Relaxed structures: Rb2TeSe2

Films of Rb2TeSe2 with (110) faces were cut to different thicknesses. Each has the bulk's composition, and bare surfaces. The in-plane lattice was held at the bulk's, and all atoms relaxed.

Rb2TeSe2 (Cmc21), relaxed in HSE06 (VASP):
{"group": "Cmc2_1", "cell": {"a": 8.047, "b": 11.158, "c": 8.151}, "sites": [["Rb", "4a", 0, 0.0772, 0.002], ["Rb", "4a", 0, 0.3988, 0.8003], ["Se", "8b", 0.2421, 0.3375, 0.1662], ["Te", "4a", 0, 0.2823, 0.3539]]}

The (110) surface of Rb2TeSe2 (Cmc21), 6.3 Å film, relaxed in HSE06 (VASP):
10
Lattice="6.8769 0 0 0 8.1468 0 0 0 18.3505" pbc="T T F"
Rb 0.434 0.198 6.351
Se 3.863 1.012 6.48
Te 2.506 2.765 7.714
Se 0.237 5.621 8.451
Rb 3.572 6.606 8.849
Rb 5.609 2.533 9.502
Se 2.068 1.547 9.9
Te 6.676 6.838 10.637
Se 5.318 5.085 11.871
Rb 1.871 4.271 12

The (110) surface of Rb2TeSe2 (Cmc21), 6.3 Å film, relaxed in PBEsol (Quantum ESPRESSO):
10
Lattice="6.7315 0 0 0 7.7664 0 0 0 18.3505" pbc="T T F"
Rb 0.432 0.194 6.392
Se 3.796 1.047 6.524
Te 2.367 2.75 7.839
Se 0.343 5.199 8.409
Rb 3.573 6.254 8.799
Rb 5.415 2.371 9.551
Se 1.913 1.316 9.941
Te 6.621 6.634 10.511
Se 5.191 4.93 11.827
Rb 1.824 4.077 11.958

The (110) surface of Rb2TeSe2 (Cmc21), 6.3 Å film, relaxed in r2SCAN (VASP):
10
Lattice="6.8375 0 0 0 8.092 0 0 0 18.3505" pbc="T T F"
Rb 0.445 0.195 6.345
Se 3.877 1.039 6.5
Te 2.474 2.776 7.747
Se 0.244 5.547 8.429
Rb 3.556 6.534 8.845
Rb 5.573 2.488 9.506
Se 2.048 1.501 9.922
Te 6.655 6.822 10.604
Se 5.252 5.085 11.85
Rb 1.846 4.241 12.005

The (110) surface of Rb2TeSe2 (Cmc21), 12.7 Å film, relaxed in HSE06 (VASP):
20
Lattice="6.8769 0 0 0 8.1468 0 0 0 24.7003" pbc="T T F"
Se 3.894 0.894 6.212
Rb 0.441 0.145 6.403
Te 2.675 2.665 7.531
Se 0.34 5.529 8.548
Rb 3.675 6.471 8.529
Se 2.07 1.419 9.662
Rb 5.566 2.56 9.717
Te 6.638 7.073 10.495
Se 5.003 5.53 11.727
Rb 1.564 4.189 11.847
Rb 3.046 0.115 12.854
Se 6.483 1.456 12.973
Te 4.848 2.999 14.205
Se 2.539 5.492 15.039
Rb 5.92 6.633 14.983
Se 4.269 1.456 16.153
Rb 0.934 2.398 16.171
Te 1.934 6.738 17.169
Rb 4.169 4.219 18.298
Se 0.716 4.968 18.489

The (110) surface of Rb2TeSe2 (Cmc21), 12.7 Å film, relaxed in PBEsol (Quantum ESPRESSO):
20
Lattice="6.7315 0 0 0 7.7664 0 0 0 24.7003" pbc="T T F"
Se 3.772 1.021 6.374
Rb 0.388 0.109 6.46
Te 2.379 2.675 7.754
Se 0.349 5.19 8.594
Rb 3.604 6.185 8.606
Rb 5.341 2.427 9.696
Se 1.867 1.221 9.825
Te 6.503 6.828 10.579
Rb 1.498 3.961 11.818
Se 4.864 5.156 11.817
Rb 3.014 0.078 12.882
Se 6.38 1.273 12.883
Te 4.74 2.945 14.122
Se 2.646 5.104 14.876
Rb 5.902 6.31 15.005
Se 4.163 1.306 16.106
Rb 0.908 2.301 16.094
Te 2.133 6.558 16.946
Rb 4.124 3.993 18.24
Se 0.74 4.904 18.326

The (110) surface of Rb2TeSe2 (Cmc21), 12.7 Å film, relaxed in r2SCAN (VASP):
20
Lattice="6.8375 0 0 0 8.092 0 0 0 24.7003" pbc="T T F"
Se 3.939 0.979 6.278
Rb 0.478 0.134 6.422
Te 2.619 2.704 7.591
Se 0.352 5.456 8.541
Rb 3.668 6.426 8.536
Se 2.056 1.385 9.709
Rb 5.538 2.52 9.702
Te 6.609 7.023 10.505
Se 4.954 5.457 11.736
Rb 1.562 4.145 11.847
Rb 3.021 0.099 12.853
Se 6.466 1.411 12.965
Te 4.811 2.977 14.195
Se 2.527 5.431 14.991
Rb 5.883 6.566 14.998
Se 4.231 1.41 16.159
Rb 0.915 2.38 16.164
Te 1.964 6.75 17.109
Rb 4.105 4.18 18.278
Se 0.644 5.025 18.422

The (110) surface of Rb2TeSe2 (Cmc21), 19.0 Å film, relaxed in HSE06 (VASP):
30
Lattice="6.8769 0 0 0 8.1468 0 0 0 31.0502" pbc="T T F"
Se 3.963 0.878 6.132
Rb 0.508 0.118 6.311
Te 2.732 2.641 7.45
Se 0.407 5.493 8.45
Rb 3.738 6.444 8.435
Se 2.136 1.39 9.58
Rb 5.634 2.523 9.618
Te 6.702 7.029 10.402
Se 5.063 5.485 11.627
Rb 1.642 4.156 11.773
Rb 3.088 0.071 12.782
Se 6.556 1.422 12.872
Te 4.924 2.954 14.098
Rb 5.986 6.581 14.863
Se 2.627 5.492 15.013
Se 4.287 1.418 16.037
Rb 0.929 2.507 16.187
Te 1.991 7.027 16.952
Se 0.359 5.495 18.178
Rb 3.826 4.145 18.268
Rb 5.273 0.082 19.277
Se 1.851 1.411 19.423
Te 0.212 2.955 20.648
Rb 1.28 6.597 21.432
Se 4.778 5.463 21.47
Se 6.507 1.42 22.601
Rb 3.176 2.37 22.615
Te 4.182 6.714 23.6
Rb 6.406 4.191 24.739
Se 2.951 4.951 24.918

The (110) surface of Rb2TeSe2 (Cmc21), 19.0 Å film, relaxed in PBEsol (Quantum ESPRESSO):
30
Lattice="6.7315 0 0 0 7.7664 0 0 0 31.0502" pbc="T T F"
Rb 0.344 0.084 6.441
Se 3.728 0.99 6.361
Te 2.34 2.645 7.748
Se 0.326 5.168 8.583
Rb 3.571 6.165 8.601
Rb 5.315 2.409 9.681
Se 1.84 1.21 9.834
Te 6.482 6.803 10.57
Se 4.833 5.129 11.803
Rb 1.496 3.954 11.865
Se 6.356 1.271 12.837
Rb 2.971 0.037 12.896
Te 4.705 2.921 14.072
Rb 5.914 6.283 14.919
Se 2.637 5.148 14.994
Se 4.131 1.264 16.056
Rb 0.854 2.399 16.131
Te 2.063 6.804 16.979
Rb 3.797 3.921 18.154
Se 0.412 5.154 18.213
Rb 5.272 0.071 19.185
Se 1.935 1.246 19.247
Te 0.286 2.92 20.48
Se 4.929 5.093 21.216
Rb 1.454 6.292 21.369
Rb 3.198 2.282 22.449
Se 6.442 1.284 22.467
Te 4.428 6.528 23.302
Rb 6.424 3.967 24.609
Se 3.041 4.873 24.689

The (110) surface of Rb2TeSe2 (Cmc21), 19.0 Å film, relaxed in r2SCAN (VASP):
30
Lattice="6.8375 0 0 0 8.092 0 0 0 31.0502" pbc="T T F"
Se 3.981 0.951 6.212
Rb 0.518 0.108 6.35
Te 2.662 2.675 7.531
Se 0.403 5.426 8.468
Rb 3.713 6.401 8.469
Rb 5.59 2.492 9.631
Se 2.109 1.359 9.654
Te 6.661 6.99 10.433
Se 4.999 5.424 11.656
Rb 1.63 4.127 11.807
Rb 3.055 0.067 12.808
Se 6.537 1.389 12.875
Te 4.886 2.944 14.099
Rb 5.948 6.537 14.864
Se 2.607 5.433 14.99
Se 4.267 1.387 16.06
Rb 0.927 2.491 16.186
Te 1.989 6.99 16.952
Rb 3.82 4.113 18.242
Se 0.338 5.435 18.175
Rb 5.245 0.081 19.243
Se 1.876 1.378 19.394
Te 0.214 2.944 20.617
Se 4.766 5.405 21.397
Rb 1.285 6.538 21.419
Se 6.471 1.38 22.583
Rb 3.162 2.355 22.581
Te 4.212 6.721 23.52
Rb 6.357 4.154 24.7
Se 2.893 4.997 24.838
